Relaxed point defects in Al2SnMgP4 (I-4)

Each is one defect in a periodic cell, named by the atoms that it adds and removes. Nearby atoms may have rearranged, and its site needn't be the most stable one. Unless it was free, the lattice is the bulk crystal's, which may come from another functional.

One interstitial P atom (Al12Mg6P25Sn6, charge -2, atomic moments summing to 0.4 μB), loosely relaxed in r2SCAN:
49
Lattice="2.8289 -8.4866 -5.6395 2.8289 8.4866 -5.6395 8.4866 -2.8289 5.6395" pbc="T T T"
P 4.979 -0.838 -9.516
Al 5.681 -2.775 -8.415
Mg 8.44 -0.052 -8.431
Al 5.609 2.788 -8.449
P 4.333 -4.105 -6.964
P 7.18 -1.628 -6.951
P 4.186 1.588 -6.991
Sn 5.654 -0.044 -5.688
Sn 5.562 5.595 -5.654
Al 2.853 -2.837 -5.597
Sn 11.315 -0.022 -5.639
Al 8.43 2.778 -5.603
Sn 5.738 -5.608 -5.537
Al 8.555 -2.852 -5.548
P 4.173 -7.025 -4.205
P 9.851 -1.461 -4.174
P 4.127 -1.411 -4.167
P 7.162 1.361 -4.177
P 4.013 4.251 -4.21
P 7.284 -4.233 -4.107
P 11.886 -5.188 -3.823
Mg 5.591 2.832 -2.861
Al 8.52 -5.705 -2.766
Mg 5.645 -2.858 -2.788
Mg 11.351 -2.86 -2.754
Al 8.495 -0.069 -2.831
Al 2.818 0.015 -2.833
Mg 11.271 2.787 -2.836
Al 8.42 5.67 -2.82
P 9.901 -9.971 -1.502
P 1.4 -1.311 -1.495
P 9.942 1.175 -1.487
P 6.938 4.437 -1.494
P 7.04 -6.963 -1.39
P 4.207 -4.409 -1.411
P 7.059 -1.325 -1.399
P 4.211 1.296 -1.413
P 9.893 -4.37 -1.345
Sn 8.104 2.502 -0.286
Al 0.117 0.14 -0.136
Al 5.525 -0.114 -0.036
Al 11.257 -0.009 0.031
Sn 8.434 -2.87 0.07
P 10.018 -7.087 1.421
P 4.257 -1.484 1.388
P 6.703 1.222 1.438
P 6.862 -4.27 1.473
P 9.965 -1.401 1.466
Mg 8.514 0.173 2.798

One interstitial Mg atom (Al12Mg7P24Sn6, charge +1, atomic moments summing to 0.5 μB), relaxed in r2SCAN:
49
Lattice="2.8289 -8.4866 -5.6395 2.8289 8.4866 -5.6395 8.4866 -2.8289 5.6395" pbc="T T T"
Al 5.653 -2.817 -8.358
Mg 8.483 -0.012 -8.426
Al 5.643 2.82 -8.437
P 4.261 1.495 -7.059
P 4.235 -4.133 -7.049
P 7.081 -1.537 -7.027
Sn 11.3 -0.018 -5.651
Al 2.842 2.665 -5.65
Al 2.811 -8.391 -5.582
Sn 5.652 -5.646 -5.609
Al 8.448 -2.813 -5.614
Sn 5.654 -0.025 -5.618
Al 8.467 2.793 -5.609
P 4.137 -7.06 -4.169
P 7.187 -4.242 -4.192
P 12.818 -4.249 -4.192
P 4.1 -1.436 -4.19
P 9.78 -1.433 -4.218
P 7.178 1.409 -4.173
P 4.107 4.227 -4.218
Al 8.438 -5.665 -2.78
Mg 5.671 -2.813 -2.804
Mg 11.268 -2.827 -2.779
Al 2.82 -0.017 -2.827
Al 8.496 -0.027 -2.849
Mg 5.63 2.791 -2.779
Al 8.466 5.662 -2.793
P 10.012 1.184 -1.46
P 6.925 4.481 -1.48
P 9.9 -10.033 -1.42
P 7.042 -6.956 -1.389
P 4.275 -4.4 -1.432
P 9.876 -4.382 -1.402
P 1.395 -1.326 -1.379
P 7.08 -1.258 -1.412
P 4.197 1.269 -1.401
Sn 8.234 2.794 -0.08
Mg 11.234 2.793 -0.09
Al 11.314 -5.663 -0.005
Sn 2.978 -2.856 0.027
Sn 8.455 -2.838 -0.002
Al 5.642 0.004 0.007
P 10.065 -7.124 1.377
P 6.901 -4.232 1.43
P 9.991 -1.451 1.452
P 4.388 -1.388 1.451
P 6.857 1.373 1.507
Mg 8.5 -5.701 2.619
Mg 8.473 0.005 2.826

One interstitial Al atom (Al13Mg6P24Sn6, charge +3), relaxed in r2SCAN:
49
Lattice="2.8289 -8.4866 -5.6395 2.8289 8.4866 -5.6395 8.4866 -2.8289 5.6395" pbc="T T T"
Mg 8.477 0 -8.419
Al 5.645 2.833 -8.436
Al 5.631 -2.84 -8.307
P 4.245 1.518 -7.059
P 4.207 -4.163 -7.043
P 7.054 -1.516 -7.029
Al 2.833 -8.347 -5.601
Sn 5.642 -5.657 -5.606
Al 8.447 -2.819 -5.616
Sn 5.63 -0.011 -5.597
Al 8.493 2.792 -5.637
P 12.851 -4.321 -4.277
P 4.076 4.298 -4.268
P 4.132 -7.058 -4.154
P 7.194 -4.253 -4.213
P 4.099 -1.456 -4.199
P 9.795 -1.421 -4.219
P 7.169 1.436 -4.201
Al 2.818 -0.035 -2.861
Al 8.471 -0.015 -2.891
Al 8.441 -5.657 -2.792
Mg 5.701 -2.805 -2.825
Mg 11.276 -2.82 -2.781
Mg 5.597 2.752 -2.781
Al 8.506 5.638 -2.801
P 4.303 -4.399 -1.455
P 6.981 4.398 -1.472
P 9.892 -10.037 -1.416
P 7.066 -6.963 -1.404
P 9.901 -4.398 -1.43
P 7.106 -1.244 -1.426
P 4.16 1.234 -1.401
P 1.394 -1.374 -1.305
P 9.888 1.34 -1.321
Al 11.294 2.812 -0.085
Sn 8.482 -8.491 -0.007
Al 11.301 -5.676 0
Sn 3.074 -2.854 0.035
Sn 8.47 -2.854 -0.043
Al 11.281 -0.173 0.026
Al 5.644 -0.014 -0.016
Sn 8.21 2.822 0.017
P 10.042 -7.114 1.413
P 6.916 -4.228 1.397
P 9.964 -1.476 1.455
P 4.411 -1.379 1.494
P 6.869 1.366 1.481
Mg 8.475 -5.671 2.619
Mg 8.467 -0.017 2.825

One interstitial Al atom (Al13Mg6P24Sn6, charge +2, atomic moments summing to 0.5 μB), relaxed in r2SCAN:
49
Lattice="2.8289 -8.4866 -5.6395 2.8289 8.4866 -5.6395 8.4866 -2.8289 5.6395" pbc="T T T"
Mg 8.484 -0.011 -8.423
Al 5.652 2.82 -8.438
Al 5.657 -2.813 -8.324
P 4.227 -4.142 -7.06
P 4.276 1.473 -7.07
P 7.077 -1.518 -7.011
Sn 11.311 -0.017 -5.651
Al 2.85 2.637 -5.658
Al 2.823 -8.37 -5.584
Sn 5.643 -5.641 -5.605
Al 8.443 -2.796 -5.592
Sn 5.652 -0.02 -5.596
Al 8.481 2.791 -5.609
P 12.852 -4.325 -4.277
P 4.08 4.29 -4.284
P 4.141 -7.062 -4.164
P 7.188 -4.242 -4.195
P 4.095 -1.448 -4.189
P 9.796 -1.413 -4.196
P 7.17 1.433 -4.163
Al 8.424 -5.664 -2.773
Mg 11.282 -2.852 -2.798
Mg 5.69 -2.799 -2.807
Al 2.806 -0.03 -2.848
Al 8.5 0.003 -2.846
Mg 5.582 2.778 -2.784
Al 8.472 5.65 -2.792
P 6.878 4.49 -1.503
P 9.901 -10.044 -1.42
P 7.045 -6.967 -1.381
P 4.299 -4.406 -1.445
P 9.884 -4.392 -1.414
P 7.099 -1.239 -1.413
P 4.159 1.248 -1.4
P 10.009 1.264 -1.366
P 1.377 -1.382 -1.314
Sn 8.162 2.814 -0.081
Al 11.258 2.785 -0.091
Al 11.313 -5.67 -0.009
Sn 3.049 -2.861 0.029
Sn 8.465 -2.843 -0.018
Al 5.641 0.005 -0.003
P 10.067 -7.126 1.386
P 6.912 -4.231 1.427
P 9.985 -1.455 1.448
P 4.407 -1.38 1.465
P 6.839 1.377 1.504
Mg 8.5 -5.705 2.614
Mg 8.461 0.002 2.815

One interstitial Sn atom (Al12Mg6P24Sn7, charge +4), loosely relaxed in r2SCAN:
49
Lattice="2.8289 -8.4866 -5.6395 2.8289 8.4866 -5.6395 8.4866 -2.8289 5.6395" pbc="T T T"
Mg 8.494 0.007 -8.4
Al 5.65 2.869 -8.404
Al 5.624 -2.856 -8.288
P 7.059 -1.522 -7.055
P 4.24 1.522 -7.083
P 4.2 -4.177 -7.041
Sn 5.636 -5.64 -5.588
Al 8.437 -2.832 -5.647
Sn 5.625 -0.023 -5.649
Al 8.487 2.791 -5.64
Al 2.864 -8.259 -5.533
P 12.826 -4.312 -4.25
P 9.789 -1.438 -4.271
P 7.2 -4.243 -4.218
P 4.123 -1.463 -4.236
P 7.139 1.424 -4.248
P 4.097 4.268 -4.244
P 4.161 -7.012 -4.086
Al 8.41 -0.071 -3.002
Al 2.875 -0.011 -2.939
Al 8.416 -5.649 -2.781
Mg 5.71 -2.792 -2.835
Mg 11.215 -2.777 -2.761
Al 8.533 5.636 -2.758
Mg 5.622 2.675 -2.746
P 6.97 4.383 -1.492
P 9.911 -10.041 -1.381
P 7.066 -6.956 -1.385
P 4.321 -4.372 -1.444
P 9.896 -4.404 -1.435
P 7.115 -1.23 -1.425
P 4.134 1.214 -1.372
P 9.745 1.211 -1.307
P 1.556 -1.218 -1.23
Sn 11.3 2.814 -0.231
Sn 8.465 -2.863 -0.056
Sn 8.487 -8.481 -0.011
Al 11.304 -5.677 -0.013
Al 11.259 -0.249 0.028
Al 5.647 -0.017 -0.007
Sn 3.177 -2.838 0.099
Sn 8.12 2.808 0.051
P 10.06 -7.117 1.409
P 6.891 -4.209 1.389
P 9.935 -1.494 1.465
P 6.829 1.346 1.524
P 4.466 -1.353 1.557
Mg 8.474 -5.66 2.501
Mg 8.457 -0.025 2.838

One interstitial Sn atom (Al12Mg6P24Sn7, charge +2), relaxed in r2SCAN:
49
Lattice="2.8289 -8.4866 -5.6395 2.8289 8.4866 -5.6395 8.4866 -2.8289 5.6395" pbc="T T T"
Al 5.72 -2.757 -8.451
Al 5.616 2.841 -8.44
P 7.1 -1.492 -7.026
P 4.216 1.553 -7.041
P 4.407 -3.983 -6.916
Sn 5.579 5.644 -5.681
Al 8.449 -2.803 -5.58
Sn 5.645 0.029 -5.629
Sn 11.256 0.047 -5.583
Al 8.433 2.835 -5.646
Sn 5.682 -5.625 -5.537
Al 2.893 -2.842 -5.544
P 4.081 -7.044 -4.21
P 12.883 -4.232 -4.226
P 4.117 -1.357 -4.167
P 9.754 -1.406 -4.172
P 7.177 1.431 -4.2
P 4.075 4.262 -4.212
P 7.227 -4.239 -4.125
Mg 11.375 -2.787 -2.871
Mg 5.629 2.854 -2.867
Mg 5.623 -8.428 -2.795
Al 8.484 -5.724 -2.813
Mg 5.618 -2.834 -2.795
Al 2.759 0.004 -2.824
Al 8.469 0.03 -2.816
Mg 11.284 2.849 -2.827
Al 8.308 5.57 -2.727
P 10.131 -4.568 -1.589
P 4.118 1.399 -1.503
P 9.82 -10.011 -1.392
P 7.056 -6.918 -1.399
P 4.203 -4.362 -1.419
P 1.369 -1.269 -1.442
P 7.087 -1.312 -1.416
P 9.885 1.307 -1.436
P 6.97 4.313 -1.338
Sn 8.674 -3.115 -0.272
Al 5.459 0.099 -0.168
Al 0.004 0.008 -0.005
Al 11.288 0.028 -0.018
Sn 8.525 2.843 -0.004
P 10.008 -7.049 1.44
P 6.924 -4.222 1.394
P 9.97 -1.457 1.354
P 4.275 -1.398 1.399
Sn 7.187 -1.314 1.423
P 6.921 1.401 1.364
Mg 8.667 0.195 3.125

One interstitial Sn atom (Al12Mg6P24Sn7, charge +3, atomic moments summing to 0.5 μB), loosely relaxed in r2SCAN:
49
Lattice="2.8289 -8.4866 -5.6395 2.8289 8.4866 -5.6395 8.4866 -2.8289 5.6395" pbc="T T T"
Al 5.731 -2.742 -8.457
Al 5.607 2.834 -8.442
P 7.11 -1.486 -7.026
P 4.211 1.557 -7.026
P 4.421 -3.969 -6.918
Sn 5.602 5.619 -5.687
Al 8.454 -2.801 -5.585
Sn 5.657 0.038 -5.634
Sn 11.245 0.058 -5.585
Al 8.422 2.846 -5.643
Sn 5.675 -5.628 -5.534
Al 2.894 -2.839 -5.545
P 4.077 -7.051 -4.212
P 12.874 -4.226 -4.224
P 9.762 -1.412 -4.175
P 4.11 -1.337 -4.18
P 7.186 1.434 -4.193
P 4.083 4.264 -4.204
P 7.23 -4.239 -4.136
Mg 11.379 -2.779 -2.863
Mg 5.631 2.845 -2.867
Mg 5.628 -8.42 -2.79
Al 8.464 -5.727 -2.81
Mg 5.605 -2.83 -2.81
Al 2.743 -0.004 -2.819
Al 8.483 0.033 -2.821
Al 8.309 5.553 -2.7
P 10.119 -4.569 -1.597
P 4.104 1.396 -1.513
P 9.825 -10.014 -1.415
P 7.048 -6.906 -1.388
P 4.211 -4.368 -1.435
P 1.385 -1.288 -1.428
P 7.1 -1.32 -1.396
P 9.893 1.309 -1.441
P 6.971 4.29 -1.326
Sn 8.67 -3.119 -0.282
Al 5.436 0.094 -0.184
Al 0.021 -0.008 -0.008
Al 11.288 0.046 -0.015
Sn 8.543 2.829 -0.003
P 9.922 -1.472 1.339
P 6.893 1.373 1.349
P 10.009 -7.053 1.432
P 6.942 -4.187 1.394
P 4.314 -1.406 1.414
Sn 7.183 -1.308 1.433
Mg 8.469 -5.637 2.813
Mg 8.631 0.234 3.161

One interstitial Sn atom (Al12Mg6P24Sn7, charge +1, atomic moments summing to 0.5 μB), relaxed in r2SCAN:
49
Lattice="2.8289 -8.4866 -5.6395 2.8289 8.4866 -5.6395 8.4866 -2.8289 5.6395" pbc="T T T"
Al 5.69 -2.765 -8.43
Mg 8.465 0.06 -8.396
Al 5.632 2.851 -8.418
P 7.082 -1.498 -7.004
P 4.222 1.566 -7.034
P 4.381 -4.042 -6.93
Sn 5.575 5.671 -5.65
Al 2.831 -8.454 -5.635
Sn 5.629 0.029 -5.612
Al 8.436 2.858 -5.626
Sn 5.685 -5.63 -5.531
Al 2.927 -2.886 -5.521
Al 8.439 -2.802 -5.549
Sn 11.268 0.034 -5.546
P 4.094 -7.044 -4.176
P 12.891 -4.219 -4.229
P 4.125 -1.378 -4.154
P 7.162 1.457 -4.209
P 4.059 4.266 -4.205
P 7.243 -4.257 -4.091
P 9.724 -1.393 -4.124
Mg 11.385 -2.783 -2.863
Al 8.549 -5.754 -2.805
Mg 5.642 -2.823 -2.765
Al 2.743 0.009 -2.848
Al 8.434 0.076 -2.789
Mg 5.628 2.877 -2.846
Al 8.338 5.624 -2.718
P 10.32 -4.713 -1.665
P 4.09 1.418 -1.515
P 9.836 -9.986 -1.379
P 7.082 -6.904 -1.367
P 4.205 -4.337 -1.397
P 1.372 -1.249 -1.43
P 6.966 -1.173 -1.42
P 9.88 1.335 -1.426
P 6.972 4.363 -1.337
Sn 8.645 -3.28 -0.506
Al 5.417 0.154 -0.16
Al 11.265 0.023 -0.013
Sn 8.501 2.867 0.007
Sn 7.256 -1.419 1.243
P 9.964 -1.532 1.258
P 6.931 1.372 1.345
P 6.887 -4.218 1.442
P 4.276 -1.374 1.41
P 10.006 -7.041 1.481
Mg 8.449 -5.605 2.826
Mg 8.627 0.157 3.047

P in place of one Mg atom (Al12Mg5P25Sn6, charge +3), relaxed in r2SCAN:
48
Lattice="2.8289 -8.4866 -5.6395 2.8289 8.4866 -5.6395 8.4866 -2.8289 5.6395" pbc="T T T"
Al 5.632 -2.849 -8.369
P 4.181 -4.154 -7.091
P 7.053 -1.494 -7.056
P 4.251 1.539 -7.107
Sn 5.567 -0.002 -5.65
Sn 5.628 -5.578 -5.642
Al 8.386 -2.818 -5.638
Sn 11.283 0.02 -5.626
Al 2.858 2.728 -5.621
P 4.138 -7.074 -4.262
P 7.189 -4.253 -4.215
P 12.897 -4.303 -4.249
P 4.119 -1.452 -4.23
P 9.714 -1.384 -4.24
P 7.059 1.54 -4.06
P 4.285 4.136 -4.072
Al 2.85 -5.649 -2.859
Mg 11.302 -2.847 -2.867
Al 2.87 0.003 -2.909
Mg 5.644 -8.456 -2.827
Al 8.441 -5.659 -2.78
Mg 5.674 -2.818 -2.821
P 5.666 2.84 -2.812
Al 8.519 0.002 -2.716
P 4.381 1.443 -1.565
P 6.95 4.24 -1.558
P 9.782 -10.116 -1.375
P 7.007 -6.942 -1.377
P 4.259 -4.374 -1.44
P 9.9 -4.375 -1.447
P 7.088 -1.297 -1.414
P 1.506 -1.24 -1.402
P 9.994 1.297 -1.383
Al 11.279 -5.675 -0.02
Al 5.659 -5.572 0.024
Sn 8.511 -2.85 -0.015
Sn 2.937 -2.807 -0.029
Al 0.008 -0.011 -0.018
Al 5.752 0.022 -0.016
Sn 8.502 2.73 0.033
P 10.017 -7.079 1.419
P 6.977 -4.237 1.442
P 10.008 -1.423 1.438
P 4.373 -1.339 1.39
P 6.925 1.411 1.467
Al 5.636 -2.816 2.713
Mg 8.555 -5.618 2.835
Mg 8.407 -0.095 2.854

P in place of one Mg atom (Al12Mg5P25Sn6, charge +1), relaxed in r2SCAN:
48
Lattice="2.8289 -8.4866 -5.6395 2.8289 8.4866 -5.6395 8.4866 -2.8289 5.6395" pbc="T T T"
Al 5.616 -2.799 -8.435
P 4.219 -4.126 -7.072
P 7.059 -1.523 -7.066
P 4.251 1.545 -7.057
Al 8.434 -2.847 -5.658
Sn 5.65 -5.62 -5.636
Sn 5.647 0.006 -5.624
Sn 11.298 0.001 -5.637
Al 2.841 2.82 -5.634
P 4.12 -7.066 -4.234
P 7.192 -4.245 -4.207
P 12.836 -4.244 -4.243
P 4.129 -1.427 -4.215
P 9.765 -1.442 -4.247
P 4.102 4.3 -4.194
P 7.231 1.409 -4.149
Al 2.865 0.022 -2.865
Mg 5.649 -8.475 -2.829
Al 2.836 -5.655 -2.824
Al 8.473 -5.659 -2.803
Mg 5.659 -2.831 -2.802
Mg 11.31 -2.831 -2.821
Al 8.524 -0.038 -2.784
P 5.657 2.813 -2.849
P 6.999 4.279 -1.487
P 9.84 -10.072 -1.414
P 7.049 -6.945 -1.414
P 4.241 -4.373 -1.407
P 9.903 -4.378 -1.422
P 7.089 -1.3 -1.413
P 1.459 -1.24 -1.432
P 4.31 1.345 -1.45
P 9.929 1.29 -1.424
Al 11.303 -5.669 0.003
Al 5.668 -5.634 0.014
Sn 2.843 -2.804 -0.012
Sn 8.505 -2.839 0.004
Al 5.708 0.003 0
Sn 8.485 2.778 0.004
P 10.019 -7.081 1.427
P 6.962 -4.243 1.434
P 4.367 -1.39 1.408
P 10.03 -1.403 1.425
P 6.945 1.412 1.449
Mg 8.519 -5.636 2.831
Al 5.629 -2.846 2.77
Mg 8.458 -0.044 2.84
Al 8.483 -2.83 5.626

P in place of one Mg atom (Al12Mg5P25Sn6, charge +2, atomic moments summing to 0.5 μB), loosely relaxed in r2SCAN:
48
Lattice="2.8289 -8.4866 -5.6395 2.8289 8.4866 -5.6395 8.4866 -2.8289 5.6395" pbc="T T T"
Al 5.622 -2.82 -8.405
P 4.2 -4.139 -7.084
P 7.059 -1.509 -7.06
P 4.252 1.543 -7.081
Sn 5.641 -5.596 -5.641
Al 8.412 -2.837 -5.649
Sn 5.607 0.001 -5.635
Sn 11.292 0.011 -5.631
Al 2.851 2.778 -5.624
P 4.131 -7.069 -4.252
P 12.865 -4.271 -4.249
P 7.189 -4.248 -4.208
P 4.123 -1.44 -4.222
P 9.741 -1.417 -4.245
P 7.15 1.462 -4.101
P 4.182 4.233 -4.138
Al 2.872 0.015 -2.886
Mg 5.647 -8.465 -2.828
Al 2.844 -5.652 -2.842
Al 8.457 -5.659 -2.79
Mg 5.663 -2.826 -2.809
Mg 11.308 -2.839 -2.843
Al 8.524 -0.02 -2.751
P 5.662 2.826 -2.832
P 4.352 1.396 -1.508
P 6.975 4.252 -1.52
P 9.81 -10.092 -1.397
P 7.028 -6.944 -1.393
P 4.249 -4.375 -1.42
P 9.901 -4.375 -1.433
P 7.089 -1.3 -1.415
P 1.483 -1.237 -1.417
P 9.963 1.294 -1.405
Al 11.292 -5.672 -0.009
Al 5.66 -5.607 0.024
Sn 2.884 -2.806 -0.02
Sn 8.507 -2.844 -0.004
Al 5.731 0.01 -0.009
Sn 8.494 2.753 0.019
P 10.019 -7.079 1.423
P 6.968 -4.24 1.438
P 4.368 -1.366 1.398
P 10.02 -1.413 1.432
P 6.933 1.411 1.458
Al 5.63 -2.834 2.743
Mg 8.537 -5.625 2.832
Mg 8.432 -0.069 2.845
Al 8.488 -2.832 5.622

P in place of one Al atom (Al11Mg6P25Sn6, charge +2), relaxed in r2SCAN:
48
Lattice="2.8289 -8.4866 -5.6395 2.8289 8.4866 -5.6395 8.4866 -2.8289 5.6395" pbc="T T T"
Al 5.653 -2.838 -8.459
Mg 8.512 -0.02 -8.41
P 4.309 1.612 -7.171
P 4.244 -4.13 -7.053
P 7.085 -1.57 -7.066
Sn 5.72 -0.002 -5.663
Al 8.491 2.764 -5.653
Sn 5.684 -5.598 -5.616
Al 8.498 -2.852 -5.635
Al 2.906 -2.828 -5.614
Al 14.066 -2.835 -5.616
Sn 11.317 -0.074 -5.622
Sn 5.586 5.68 -5.648
P 7.231 -4.251 -4.173
P 12.837 -4.271 -4.206
P 4.132 -1.354 -4.226
P 9.761 -1.433 -4.191
P 7.179 1.426 -4.212
P 4.113 4.236 -4.225
P 4.055 -6.994 -4.109
Mg 5.666 -2.807 -2.879
P 2.835 -5.658 -2.813
Al 8.535 -5.682 -2.804
Mg 11.296 -2.87 -2.834
Al 2.824 0.047 -2.824
Al 8.465 -0.007 -2.823
Mg 5.633 2.829 -2.797
Mg 11.28 2.872 -2.793
Al 8.464 5.638 -2.832
P 4.172 -4.42 -1.521
P 9.873 1.309 -1.453
P 9.909 -10.033 -1.442
P 7.124 -6.968 -1.394
P 9.925 -4.407 -1.365
P 7.046 -1.296 -1.434
P 1.388 -1.224 -1.416
P 4.214 1.298 -1.379
P 7.064 4.364 -1.428
Sn 8.486 -2.817 -0.025
Al 5.654 -0.006 0.002
Al 11.3 0.074 -0.043
Sn 8.46 2.821 -0.005
P 6.923 -4.236 1.369
P 4.346 -1.434 1.394
P 10.063 -1.403 1.357
P 6.956 1.392 1.426
P 10.099 -7.145 1.536
Mg 8.517 -0.013 2.793

Mg in place of one P atom (Al12Mg7P23Sn6, charge +1), loosely relaxed in r2SCAN:
48
Lattice="2.8289 -8.4866 -5.6395 2.8289 8.4866 -5.6395 8.4866 -2.8289 5.6395" pbc="T T T"
Al 5.663 -2.904 -8.395
Al 5.432 2.831 -8.217
P 7.073 -1.427 -7.182
P 4.12 1.442 -6.966
P 4.368 -4.252 -6.878
Al 8.552 -2.709 -5.757
Al 2.941 -2.803 -5.603
Sn 5.667 -0.031 -5.601
Sn 5.634 5.644 -5.618
Al 14.016 -3.043 -5.497
Mg 3.189 -6.007 -5.38
Sn 6.015 -5.832 -5.323
P 7.417 -4.07 -4.23
P 9.795 -1.377 -4.244
P 7.227 1.406 -4.236
P 4.11 4.219 -4.2
P 12.738 -4.416 -4.138
P 4.151 -1.417 -4.132
Mg 5.354 -8.191 -3.184
Mg 11.264 -2.866 -2.852
Mg 5.719 2.85 -2.856
Al 8.544 -5.599 -2.835
Mg 5.718 -2.876 -2.83
Al 2.864 0.03 -2.75
Al 8.481 -0.013 -2.823
Mg 11.29 2.86 -2.785
P 6.99 -6.894 -1.575
P 4.214 -4.396 -1.451
P 4.386 1.285 -1.468
P 7.113 4.408 -1.463
P 9.929 -10.018 -1.372
P 9.963 -4.424 -1.367
P 1.406 -1.269 -1.373
P 7.114 -1.34 -1.409
P 9.899 1.268 -1.428
Sn 8.358 -8.442 -0.092
Al 5.654 -5.67 -0.026
Sn 8.538 -2.856 0.008
Al 5.676 -0.058 -0.029
Sn 8.418 2.767 -0.031
Al 11.26 -0.004 0.057
P 10.047 -7.125 1.387
P 6.942 -4.227 1.397
P 4.274 -1.35 1.424
P 6.91 1.377 1.43
P 10.025 -1.443 1.473
Al 5.653 -2.785 2.775
Mg 8.528 0.046 2.787

Mg in place of one P atom (Al12Mg7P23Sn6, charge +3), relaxed in r2SCAN:
48
Lattice="2.8289 -8.4866 -5.6395 2.8289 8.4866 -5.6395 8.4866 -2.8289 5.6395" pbc="T T T"
Al 5.683 -2.884 -8.441
Al 5.39 3.123 -8.033
P 7.055 -1.478 -7.126
P 4.334 -4.204 -6.956
P 4.198 1.474 -7.027
Al 8.483 -2.803 -5.711
Al 2.938 -2.757 -5.647
Sn 5.69 0.001 -5.593
Sn 11.13 0 -5.646
Al 8.485 2.831 -5.588
Mg 3.073 -5.919 -5.509
Sn 5.652 5.674 -5.528
Sn 5.833 -5.834 -5.431
P 12.789 -4.343 -4.17
P 7.281 -4.204 -4.212
P 4.167 -1.405 -4.172
P 9.726 -1.43 -4.207
P 7.211 1.42 -4.194
P 4.117 4.209 -4.198
Mg 5.645 -8.399 -2.854
Mg 11.282 -2.831 -2.858
Al 8.552 -5.613 -2.82
Mg 5.712 -2.832 -2.829
Al 2.885 0.036 -2.816
Al 8.473 0 -2.799
Mg 5.683 2.839 -2.803
Mg 11.307 2.814 -2.826
P 7.049 -6.862 -1.461
P 9.919 -9.974 -1.396
P 9.966 -4.386 -1.404
P 1.479 -1.319 -1.438
P 7.113 -1.326 -1.411
P 4.323 1.262 -1.417
P 9.915 1.276 -1.426
P 7.107 4.401 -1.44
P 4.28 -4.293 -1.348
Al 10.983 5.168 -0.305
Sn 8.539 -2.842 -0.012
Al 5.704 -0.045 -0.027
Al 11.285 -0.011 0.026
Sn 8.421 2.768 -0.035
P 10.076 -7.133 1.377
P 6.989 -4.227 1.422
P 10.047 -1.446 1.434
P 6.923 1.397 1.425
P 4.363 -1.353 1.452
Mg 8.56 0.06 2.703
Al 5.655 -2.839 2.773

Mg in place of one P atom (Al12Mg7P23Sn6, charge -1), loosely relaxed in r2SCAN:
48
Lattice="2.8289 -8.4866 -5.6395 2.8289 8.4866 -5.6395 8.4866 -2.8289 5.6395" pbc="T T T"
Al 5.641 -2.9 -8.374
Al 5.861 2.587 -8.154
P 7.077 -1.429 -7.177
P 4.175 1.495 -6.953
P 4.354 -4.272 -6.89
Al 8.545 -2.717 -5.739
Al 2.918 -2.889 -5.565
Sn 5.656 -0.041 -5.605
Al 2.808 2.824 -5.573
Sn 5.654 5.721 -5.565
Al 2.828 8.268 -5.569
Sn 6.023 -5.893 -5.396
Mg 3.271 -6.112 -5.252
P 12.791 -4.377 -4.172
P 7.397 -4.116 -4.247
P 9.82 -1.394 -4.237
P 7.247 1.385 -4.23
P 4.107 4.245 -4.176
P 4.163 -1.466 -4.14
Mg 5.097 -7.97 -3.186
Mg 5.729 2.845 -2.879
Al 8.52 -5.629 -2.818
Mg 5.71 -2.929 -2.801
Mg 11.323 -2.853 -2.821
Al 2.876 -0.025 -2.764
Al 8.496 -0.038 -2.814
Mg 11.352 2.736 -2.837
P 6.951 -6.902 -1.561
P 1.406 -1.355 -1.465
P 4.44 1.222 -1.516
P 7.107 4.405 -1.463
P 9.936 -10.066 -1.383
P 9.98 -4.451 -1.362
P 7.127 -1.374 -1.392
P 9.897 1.256 -1.406
P 4.224 -4.313 -1.306
Sn 8.422 -8.439 -0.091
Al 5.676 -5.642 -0.003
Sn 8.553 -2.886 0.035
Al 5.678 -0.09 0.005
Sn 8.437 2.788 -0.008
P 6.924 1.366 1.438
P 10.151 -7.248 1.456
P 6.967 -4.24 1.456
P 10.049 -1.452 1.481
P 4.24 -1.239 1.526
Al 5.636 -2.739 2.778
Mg 8.517 0.001 2.822

Mg in place of one P atom (Al12Mg7P23Sn6, charge -3), loosely relaxed in r2SCAN:
48
Lattice="2.8289 -8.4866 -5.6395 2.8289 8.4866 -5.6395 8.4866 -2.8289 5.6395" pbc="T T T"
Al 5.634 -2.871 -8.35
Al 5.738 2.766 -8.26
P 7.081 -1.364 -7.192
P 4.178 1.553 -6.97
P 4.316 -4.246 -6.908
Al 8.56 -2.641 -5.739
Al 2.844 -2.897 -5.577
Sn 5.646 0.004 -5.609
Al 2.81 2.835 -5.568
Al 3.038 8.152 -5.551
Sn 5.695 5.689 -5.53
Sn 5.912 -5.848 -5.385
Mg 3.122 -6.135 -5.275
P 7.368 -4.062 -4.334
P 12.824 -4.349 -4.168
P 4.146 -1.464 -4.175
P 9.787 -1.354 -4.198
P 7.227 1.428 -4.205
P 4.098 4.247 -4.136
Mg 4.945 -7.885 -3.295
Mg 11.315 -2.799 -2.85
Mg 11.332 2.701 -2.874
Al 8.42 -5.561 -2.849
Mg 5.702 -2.942 -2.809
Al 2.874 -0.04 -2.766
Al 8.479 -0.032 -2.8
Mg 5.719 2.869 -2.813
P 6.682 -6.644 -1.761
P 1.484 -1.474 -1.495
P 4.393 1.241 -1.482
P 9.958 -4.43 -1.413
P 7.078 -1.344 -1.382
P 9.873 1.272 -1.376
P 7.139 4.449 -1.435
P 4.211 -4.301 -1.305
Sn 8.278 -8.504 -0.416
Al 5.646 -5.596 -0.015
Sn 8.533 -2.882 0.004
Al 5.635 -0.075 0.042
Sn 8.431 2.805 0.047
P 10.006 -7.229 1.346
P 6.962 -4.244 1.444
P 10.054 -1.461 1.457
P 6.883 1.374 1.49
P 4.282 -1.256 1.593
Mg 8.514 -0.042 2.832
Al 5.758 -2.721 2.854
P 7.399 -1.761 4.296
